Relaxed structures: P63/mmc Zr2InN(0001) on P63/mmc TlInS2(0001)

8 cells of Zr2InN(0001) on 6 of TlInS2(0001), with [11-20] along [01-10]; the film is strained by +1.3% and +1.3% in the plane and −1.1% along its normal. The learned potential PET-MAD placed the film on the substrate, for up to three pairs of terminations. DFT then relaxed up to 6 Å on each side of the interface, with the rest of the substrate held and the rest of the film rigid, and the same atoms of each slab alone.

The interface (34 In, 16 N, 36 S, 18 Tl and 32 Zr atoms), relaxed in r2SCAN+rVV10:
136
Lattice="-5.7632 -3.3274 0 5.7632 -9.9822 0 0 0 50.4" pbc="T T F"
Tl 1.953 -12.18 6.957
Tl 0.032 -8.852 6.957
Tl -1.889 -5.525 6.957
S 0.015 -11.08 8.895
S 3.827 -11.098 8.933
S -1.906 -7.753 8.895
S 1.906 -7.77 8.933
S -3.827 -4.425 8.895
S -0.015 -4.443 8.933
In 1.94 -9.97 10.353
In 5.744 -9.991 10.354
In 3.823 -6.663 10.354
In 0.019 -6.643 10.353
In -1.902 -3.315 10.353
In 1.902 -3.336 10.354
S 1.899 -12.211 11.793
S -0.023 -8.884 11.793
S 3.858 -8.861 11.798
S -1.944 -5.557 11.793
S 1.937 -5.534 11.798
S 0.016 -2.207 11.798
Tl 0 -11.091 14.07
Tl -1.921 -7.764 14.07
Tl 1.921 -7.764 14.07
Tl -3.842 -4.436 14.07
Tl 0 -4.436 14.07
Tl -1.921 -1.109 14.07
S 0 -8.873 16.343
S 3.842 -8.873 16.343
S -1.921 -5.546 16.343
S 1.921 -5.546 16.343
S -3.842 -2.218 16.343
S 0 -2.218 16.343
In 1.921 -9.982 17.787
In 0 -6.655 17.787
In 3.842 -6.655 17.787
In -1.921 -3.327 17.787
In 1.921 -3.327 17.787
In 0 0 17.787
S 0 -11.091 19.231
S -1.921 -7.764 19.231
S 1.921 -7.764 19.231
S -3.842 -4.436 19.231
S 0 -4.436 19.231
S -1.921 -1.109 19.231
Tl 0 -8.873 21.504
Tl 3.842 -8.873 21.504
Tl -1.921 -5.546 21.504
Tl 1.921 -5.546 21.504
Tl -3.842 -2.218 21.504
Tl 0 -2.218 21.504
S 0.023 -11.132 23.709
S -1.939 -7.775 23.744
S -3.858 -4.399 23.72
S 1.897 -7.818 23.793
S -0.073 -4.424 23.8
S 3.866 -11.072 23.868
In -1.864 -10.052 25.127
In -3.875 -6.577 25.132
In -0.064 -6.688 25.177
In 0.029 -13.289 25.306
In 1.889 -10.04 25.277
In -1.992 -3.321 25.288
S 1.907 -5.554 26.441
S 1.917 -12.194 26.716
S -0.037 -8.937 26.658
S 3.876 -8.806 26.701
S -1.994 -5.547 26.682
S 0.087 -2.196 26.699
Tl -0.533 -10.813 28.593
Tl -3.875 -5.103 28.628
Tl 1.759 -5.413 28.888
Zr 3.759 -8.769 31.039
Zr -1.921 -5.429 31.025
Zr -1.977 -2.114 31.022
Zr 0.942 -10.422 31.128
Zr -1.948 -8.741 31.122
Zr 0.898 -7.145 31.129
Zr -4.875 -3.72 31.111
Zr 0.885 -3.741 31.118
N -0.087 -12.072 32.29
N 2.856 -10.435 32.301
N -0.049 -8.794 32.332
N -2.933 -7.082 32.279
N 2.833 -7.11 32.308
N -0.048 -5.434 32.299
N -2.919 -3.775 32.267
N -0.082 -2.075 32.289
Zr 1.874 -12.096 33.516
Zr -1.016 -10.442 33.525
Zr 4.747 -10.425 33.506
Zr 1.87 -8.763 33.525
Zr -1.021 -7.089 33.515
Zr -3.88 -5.437 33.507
Zr 1.867 -5.43 33.524
Zr -1.023 -3.759 33.497
In 0.904 -10.43 35.969
In -1.978 -8.766 35.969
In 3.786 -8.766 35.969
In 0.904 -7.102 35.969
In -1.978 -5.439 35.969
In -4.859 -3.775 35.969
In 0.904 -3.775 35.969
In -1.978 -2.111 35.969
Zr 1.864 -12.094 38.415
Zr -1.017 -10.43 38.415
Zr 4.746 -10.43 38.415
Zr 1.864 -8.766 38.415
Zr -1.017 -7.103 38.415
Zr -3.899 -5.439 38.415
Zr 1.864 -5.439 38.415
Zr -1.017 -3.775 38.415
N -0.056 -12.094 39.664
N 2.826 -10.43 39.664
N -0.056 -8.767 39.664
N -2.937 -7.103 39.664
N 2.826 -7.103 39.664
N -0.056 -5.439 39.664
N -2.937 -3.775 39.664
N -0.056 -2.112 39.664
Zr 0.903 -10.431 40.868
Zr -1.979 -8.767 40.868
Zr 3.784 -8.767 40.868
Zr 0.903 -7.104 40.868
Zr -1.979 -5.44 40.868
Zr -4.861 -3.776 40.868
Zr 0.903 -3.776 40.868
Zr -1.979 -2.113 40.868
In 1.872 -12.11 43.344
In -1.009 -10.447 43.344
In 4.754 -10.447 43.344
In 1.872 -8.783 43.344
In -1.009 -7.119 43.344
In -3.891 -5.455 43.344
In 1.872 -5.455 43.344
In -1.009 -3.792 43.344

The strained slab of P63/mmc Zr2InN(0001) alone (16 In, 16 N and 32 Zr atoms), relaxed in r2SCAN+rVV10:
64
Lattice="-5.7632 -3.3274 0 5.7632 -9.9822 0 0 0 25.6" pbc="T T F"
Zr 0.859 -10.438 6.682
Zr -2.023 -8.774 6.682
Zr 3.74 -8.774 6.682
Zr 0.859 -7.111 6.682
Zr -2.023 -5.447 6.682
Zr -4.905 -3.783 6.682
Zr 0.859 -3.783 6.682
Zr -2.023 -2.119 6.682
N -0.1 -12.105 7.906
N 2.782 -10.442 7.906
N -0.1 -8.778 7.906
N -2.981 -7.114 7.906
N 2.782 -7.114 7.906
N -0.1 -5.451 7.906
N -2.981 -3.787 7.906
N -0.1 -2.123 7.906
Zr 1.822 -12.107 9.108
Zr -1.059 -10.443 9.108
Zr 4.704 -10.443 9.108
Zr 1.822 -8.78 9.108
Zr -1.059 -7.116 9.108
Zr -3.941 -5.452 9.108
Zr 1.822 -5.452 9.108
Zr -1.059 -3.788 9.108
In 0.86 -10.44 11.566
In -2.022 -8.776 11.566
In 3.741 -8.776 11.566
In 0.86 -7.112 11.566
In -2.022 -5.449 11.566
In -4.903 -3.785 11.566
In 0.86 -3.785 11.566
In -2.022 -2.121 11.566
Zr 1.82 -12.104 14.011
Zr -1.061 -10.44 14.011
Zr 4.702 -10.44 14.011
Zr 1.82 -8.777 14.011
Zr -1.061 -7.113 14.011
Zr -3.943 -5.449 14.011
Zr 1.82 -5.449 14.011
Zr -1.061 -3.786 14.011
N -0.1 -12.104 15.261
N 2.782 -10.441 15.261
N -0.1 -8.777 15.261
N -2.981 -7.113 15.261
N 2.782 -7.113 15.261
N -0.1 -5.449 15.261
N -2.981 -3.786 15.261
N -0.1 -2.122 15.261
Zr 0.859 -10.441 16.465
Zr -2.023 -8.778 16.465
Zr 3.74 -8.778 16.465
Zr 0.858 -7.114 16.465
Zr -2.023 -5.45 16.465
Zr -4.905 -3.787 16.465
Zr 0.859 -3.787 16.465
Zr -2.023 -2.123 16.465
In 1.828 -12.12 18.94
In -1.053 -10.457 18.94
In 4.71 -10.457 18.94
In 1.828 -8.793 18.94
In -1.053 -7.129 18.94
In -3.935 -5.466 18.94
In 1.828 -5.466 18.94
In -1.053 -3.802 18.94

The interface (34 In, 16 N, 36 S, 18 Tl and 32 Zr atoms), relaxed in r2SCAN+rVV10:
136
Lattice="-5.7632 -3.3274 0 5.7632 -9.9822 0 0 0 50.4" pbc="T T F"
Tl 1.953 -12.18 7.041
Tl 0.032 -8.852 7.041
Tl -1.889 -5.525 7.041
S 0.015 -11.08 8.979
S 3.827 -11.098 9.016
S -1.906 -7.753 8.979
S 1.906 -7.77 9.016
S -3.827 -4.425 8.979
S -0.015 -4.443 9.016
In 1.94 -9.97 10.437
In 5.744 -9.991 10.438
In 3.823 -6.663 10.438
In 0.019 -6.643 10.437
In -1.902 -3.315 10.437
In 1.902 -3.336 10.438
S 1.899 -12.211 11.877
S -0.023 -8.884 11.877
S 3.858 -8.861 11.882
S -1.944 -5.557 11.877
S 1.937 -5.534 11.882
S 0.016 -2.207 11.882
Tl 0 -11.091 14.154
Tl -1.921 -7.764 14.154
Tl 1.921 -7.764 14.154
Tl -3.842 -4.436 14.154
Tl 0 -4.436 14.154
Tl -1.921 -1.109 14.154
S 0 -8.873 16.427
S 3.842 -8.873 16.427
S -1.921 -5.546 16.427
S 1.921 -5.546 16.427
S -3.842 -2.218 16.427
S 0 -2.218 16.427
In 1.921 -9.982 17.871
In 0 -6.655 17.871
In 3.842 -6.655 17.871
In -1.921 -3.327 17.871
In 1.921 -3.327 17.871
In 0 0 17.871
S 0 -11.091 19.315
S -1.921 -7.764 19.315
S 1.921 -7.764 19.315
S -3.842 -4.436 19.315
S 0 -4.436 19.315
S -1.921 -1.109 19.315
Tl 0 -8.873 21.588
Tl 3.842 -8.873 21.588
Tl -1.921 -5.546 21.588
Tl 1.921 -5.546 21.588
Tl -3.842 -2.218 21.588
Tl 0 -2.218 21.588
S 0.012 -4.45 23.836
S -3.821 -4.425 23.815
S 0.03 -11.081 23.888
S 3.841 -11.069 23.857
S -1.9 -7.763 23.858
S 1.937 -7.775 23.879
In -1.911 -9.986 25.314
In 1.949 -9.977 25.294
In 0.015 -6.651 25.257
In -3.848 -6.638 25.292
In -5.746 -3.347 25.317
In -1.889 -3.316 25.261
S -1.915 -5.534 26.728
S 1.937 -5.529 26.717
S 0.027 -2.217 26.713
S 3.891 -8.86 26.764
S 0.018 -8.845 26.78
S -3.801 -2.252 26.75
Tl -3.73 -4.41 28.517
Tl -0.185 -11.053 28.635
Tl -2.039 -7.992 28.601
In 1.222 -11.737 31.14
In 3.866 -6.731 31.065
In 1.027 -5.074 31.144
In -1.803 -3.311 31.098
In 0.921 -1.791 31.137
In 3.945 -9.998 31.152
In 1.077 -8.313 31.154
In -1.692 -6.574 31.154
Zr -3.727 -6.684 33.53
Zr -0.855 -11.673 33.564
Zr 2.024 -10.001 33.593
Zr -0.849 -8.353 33.555
Zr 2.034 -6.665 33.621
Zr -0.86 -4.992 33.616
Zr -3.723 -3.363 33.569
Zr -0.858 -1.684 33.626
N 0.101 -10.003 34.817
N -2.768 -8.325 34.822
N 2.994 -8.342 34.826
N 0.1 -6.682 34.825
N -2.784 -5.02 34.823
N -5.65 -3.335 34.82
N 0.123 -3.344 34.836
N -2.783 -1.689 34.828
Zr 1.068 -11.665 36.039
Zr -1.814 -10.001 36.039
Zr 3.949 -10.001 36.039
Zr 1.068 -8.338 36.039
Zr -1.814 -6.674 36.039
Zr -4.696 -5.01 36.039
Zr 1.068 -5.01 36.039
Zr -1.814 -3.346 36.039
In -0.856 -11.666 38.483
In 2.026 -10.003 38.483
In -0.856 -8.339 38.483
In -3.738 -6.675 38.483
In 2.026 -6.675 38.483
In -0.856 -5.012 38.483
In -3.738 -3.348 38.483
In -0.856 -1.684 38.483
Zr 1.069 -11.667 40.936
Zr -1.813 -10.003 40.936
Zr 3.951 -10.003 40.936
Zr 1.069 -8.34 40.936
Zr -1.813 -6.676 40.936
Zr -4.694 -5.012 40.936
Zr 1.069 -5.012 40.936
Zr -1.813 -3.349 40.936
N 0.109 -10.004 42.11
N -2.773 -8.34 42.11
N 2.99 -8.34 42.11
N 0.109 -6.677 42.11
N -2.773 -5.013 42.11
N -5.654 -3.349 42.11
N 0.109 -3.349 42.11
N -2.773 -1.686 42.11
Zr -0.852 -11.668 43.389
Zr 2.03 -10.004 43.389
Zr -0.852 -8.341 43.389
Zr -3.733 -6.677 43.389
Zr 2.03 -6.677 43.389
Zr -0.852 -5.013 43.389
Zr -3.733 -3.35 43.389
Zr -0.852 -1.686 43.389

The strained slab of P63/mmc Zr2InN(0001) alone (16 In, 16 N and 32 Zr atoms), relaxed in r2SCAN+rVV10:
64
Lattice="-5.7632 -3.3274 0 5.7632 -9.9822 0 0 0 25.6" pbc="T T F"
In 1.098 -11.672 6.657
In -1.784 -10.008 6.657
In 3.979 -10.008 6.657
In 1.098 -8.344 6.657
In -1.784 -6.681 6.657
In -4.665 -5.017 6.657
In 1.098 -5.017 6.657
In -1.784 -3.353 6.657
Zr -0.827 -11.668 9.13
Zr 2.054 -10.004 9.13
Zr -0.827 -8.341 9.13
Zr -3.709 -6.677 9.13
Zr 2.054 -6.677 9.13
Zr -0.827 -5.013 9.13
Zr -3.709 -3.35 9.13
Zr -0.827 -1.686 9.13
N 0.133 -10.003 10.378
N -2.749 -8.339 10.378
N 3.014 -8.339 10.378
N 0.133 -6.676 10.378
N -2.749 -5.012 10.378
N -5.63 -3.348 10.378
N 0.133 -3.348 10.378
N -2.749 -1.685 10.378
Zr 1.095 -11.669 11.589
Zr -1.787 -10.005 11.589
Zr 3.976 -10.005 11.589
Zr 1.095 -8.341 11.589
Zr -1.787 -6.678 11.589
Zr -4.668 -5.014 11.589
Zr 1.095 -5.014 11.589
Zr -1.787 -3.35 11.589
In -0.829 -11.67 14.033
In 2.053 -10.006 14.033
In -0.829 -8.343 14.033
In -3.711 -6.679 14.033
In 2.053 -6.679 14.033
In -0.829 -5.015 14.033
In -3.711 -3.352 14.033
In -0.829 -1.688 14.033
Zr 1.096 -11.671 16.486
Zr -1.786 -10.007 16.486
Zr 3.978 -10.007 16.486
Zr 1.096 -8.343 16.486
Zr -1.786 -6.68 16.486
Zr -4.667 -5.016 16.486
Zr 1.096 -5.016 16.486
Zr -1.786 -3.352 16.486
N 0.136 -10.008 17.66
N -2.746 -8.344 17.66
N 3.018 -8.344 17.66
N 0.136 -6.68 17.66
N -2.746 -5.017 17.66
N -5.627 -3.353 17.66
N 0.136 -3.353 17.66
N -2.746 -1.689 17.66
Zr -0.825 -11.672 18.939
Zr 2.057 -10.008 18.939
Zr -0.825 -8.344 18.939
Zr -3.706 -6.681 18.939
Zr 2.057 -6.681 18.939
Zr -0.825 -5.017 18.939
Zr -3.706 -3.353 18.939
Zr -0.825 -1.69 18.939
